Relaxed structures from a DFT study of a free-standing (011) film of 8 cation layers cut from polar orthorhombic (Pca21) ZrO2; polar axis c, in-plane lattice relaxed, with areas as cut, with 1 × (OH⁻ added on the positive face and H⁺ added on the negative face) per 38 Å² cell

They can include metastable forms, forms that only their symmetry keeps from distorting, and reference structures, such as a clean host or a free molecule. Many lattices were held, and may come from another functional. Learned potentials proposed many of the starting structures, and made any amorphous part.

A film (2 H, 33 O and 16 Zr atoms), relaxed in r2SCAN+rVV10:
51
Lattice="5.2732 0 0 0 7.1749 0 0 0 29.9" pbc="T T F"
H 4.807 7.171 6.976
O 5.198 6.772 7.753
O 4.053 1.758 9.522
Zr 0.119 0.161 9.617
O 1.338 1.844 9.599
O 0.89 5.313 10.012
Zr 0.025 3.427 10.112
O 3.571 4.452 10.053
Zr 2.778 1.691 11.15
O 3.977 6.997 11.182
Zr 2.474 5.406 11.377
O 1.342 0.161 11.516
O 1.647 3.405 11.79
O 4.486 2.714 11.863
O 3.894 5.167 13.047
Zr 5.083 7.108 13.09
O 1.264 5.483 13.328
O 3.268 0.972 13.389
Zr 0.172 3.638 13.414
O 0.679 1.571 13.957
O 4.028 3.383 14.912
Zr 2.815 5.281 14.91
Zr 2.478 1.744 15.062
O 4.602 6.433 15.146
O 1.425 3.67 15.16
O 1.964 6.933 15.735
O 3.862 1.582 16.693
Zr 5.096 3.442 16.806
Zr 0.154 7.157 16.851
O 1.216 1.849 16.96
O 3.32 4.64 16.958
O 0.675 5.155 17.478
Zr 2.78 1.677 18.525
O 4.033 6.933 18.452
Zr 2.446 5.317 18.632
O 1.401 0.04 18.763
O 4.55 2.877 18.813
O 1.905 3.346 19.283
O 3.828 5.172 20.278
Zr 5.103 6.994 20.271
O 3.348 1.041 20.508
Zr 0.075 3.545 20.648
O 1.208 5.405 20.562
O 0.693 1.533 21.025
Zr 2.715 5.178 22.046
Zr 2.407 1.694 22.11
O 3.898 3.291 22.115
O 4.621 6.352 22.307
O 1.441 3.594 22.386
H 0.076 6.521 22.924
O 2.094 6.995 22.864

A film (2 H, 33 O and 16 Zr atoms), relaxed in r2SCAN+rVV10:
51
Lattice="5.2732 0 0 0 7.1749 0 0 0 29.8" pbc="T T F"
H 0.328 6.2 6.992
O 5.271 6.832 7.628
O 4.074 1.758 9.419
Zr 0.147 0.166 9.498
O 1.364 1.85 9.485
O 3.591 4.45 9.929
O 0.912 5.297 9.877
Zr 0.044 3.416 10.007
Zr 2.793 1.682 11.036
O 3.984 6.988 11.062
Zr 2.488 5.397 11.249
O 1.34 0.151 11.379
O 1.656 3.4 11.677
O 4.492 2.711 11.756
O 3.903 5.16 12.93
Zr 5.087 7.099 12.969
O 1.274 5.481 13.21
O 3.27 0.958 13.271
Zr 0.181 3.635 13.301
O 0.686 1.562 13.837
O 4.034 3.373 14.796
Zr 2.822 5.274 14.791
Zr 2.483 1.733 14.946
O 1.432 3.661 15.045
O 4.608 6.425 15.029
O 1.97 6.923 15.621
O 3.866 1.572 16.578
Zr 5.1 3.431 16.692
Zr 0.159 7.146 16.735
O 1.22 1.838 16.844
O 3.325 4.631 16.842
O 0.679 5.144 17.362
O 4.038 6.921 18.336
Zr 2.784 1.665 18.409
Zr 2.45 5.305 18.516
O 1.405 0.028 18.648
O 4.554 2.866 18.698
O 1.908 3.335 19.167
O 3.83 5.159 20.164
Zr 5.107 6.98 20.155
O 3.353 1.03 20.393
O 1.211 5.391 20.448
Zr 0.078 3.531 20.535
O 0.697 1.52 20.908
Zr 2.718 5.164 21.932
Zr 2.411 1.68 21.996
O 3.902 3.278 22.002
O 4.622 6.341 22.193
O 1.444 3.579 22.274
O 2.094 6.981 22.748
H 0.079 6.507 22.808

A film (2 H, 33 O and 16 Zr atoms), relaxed in r2SCAN+rVV10:
51
Lattice="5.2732 0 0 0 7.1749 0 0 0 30" pbc="T T F"
H 4.854 7.156 6.982
O 5.233 6.76 7.767
O 4.07 1.743 9.539
Zr 0.138 0.149 9.632
O 1.355 1.831 9.613
O 0.904 5.298 10.029
Zr 0.041 3.413 10.128
O 3.586 4.437 10.07
Zr 2.793 1.676 11.166
O 3.993 6.983 11.198
Zr 2.488 5.393 11.392
O 1.357 0.148 11.53
O 1.659 3.391 11.807
O 4.498 2.7 11.88
O 3.908 5.154 13.064
Zr 5.096 7.091 13.108
O 1.278 5.47 13.344
O 3.279 0.949 13.407
Zr 0.183 3.626 13.43
O 0.69 1.558 13.969
O 4.033 3.366 14.925
Zr 2.829 5.27 14.928
Zr 2.484 1.727 15.075
O 1.433 3.658 15.177
O 4.617 6.412 15.17
O 1.971 6.915 15.759
O 3.876 1.556 16.695
Zr 5.107 3.424 16.811
Zr 0.162 7.141 16.888
O 1.23 1.835 16.968
O 3.333 4.628 16.977
O 0.682 5.133 17.501
Zr 2.794 1.65 18.519
O 4.036 6.928 18.497
Zr 2.452 5.329 18.637
O 1.416 0.024 18.772
O 4.589 2.823 18.805
O 1.923 3.343 19.293
O 3.902 5.071 20.22
Zr 5.072 6.966 20.371
O 3.36 1.104 20.508
Zr 0.17 3.5 20.6
O 1.265 5.411 20.637
O 0.757 1.499 21.051
Zr 2.883 5.121 22.012
Zr 2.478 1.729 22.133
O 3.98 3.295 22.137
O 4.406 6.474 22.279
O 1.516 3.514 22.384
H 0.924 6.846 23.017
O 1.898 6.971 22.982

A film (2 H, 33 O and 16 Zr atoms), relaxed in r2SCAN+rVV10 with the lattice free:
51
Lattice="5.3076 -0.0059 0 -0.008 7.0059 0 0 0 29.9" pbc="T T F"
H 0.325 5.999 6.981
O 5.285 6.607 7.627
O 4.116 1.714 9.387
O 1.383 1.828 9.45
Zr 0.152 0.152 9.485
O 0.92 5.17 9.899
Zr 0.047 3.325 10.058
O 3.57 4.239 10.053
Zr 2.817 1.681 11
O 3.987 6.82 11.054
Zr 2.48 5.295 11.324
O 1.338 0.192 11.385
O 1.644 3.306 11.737
O 4.569 2.517 11.819
O 3.931 5.027 12.945
Zr 5.092 6.969 12.981
O 1.281 5.386 13.233
O 3.257 0.858 13.365
Zr 0.173 3.549 13.359
O 0.683 1.517 13.939
O 4.037 3.29 14.836
Zr 2.846 5.173 14.828
Zr 2.491 1.699 15.026
O 1.418 3.613 15.095
O 4.662 6.226 15.092
O 1.98 6.749 15.728
O 3.894 1.527 16.637
Zr 5.112 3.359 16.746
Zr 0.152 6.975 16.809
O 1.235 1.825 16.913
O 3.317 4.5 16.918
O 0.674 5.016 17.48
O 4.054 6.756 18.41
Zr 2.814 1.633 18.485
Zr 2.465 5.18 18.614
O 1.409 0.05 18.728
O 4.598 2.788 18.786
O 1.921 3.25 19.299
Zr 5.126 6.826 20.235
O 3.852 5.033 20.26
O 3.357 0.997 20.486
Zr 0.079 3.454 20.646
O 1.222 5.293 20.558
O 0.703 1.479 21.042
Zr 2.743 5.064 22.045
Zr 2.444 1.651 22.112
O 3.937 3.208 22.135
O 4.646 6.215 22.289
O 1.456 3.509 22.398
H 0.063 6.384 22.911
O 2.115 6.823 22.919
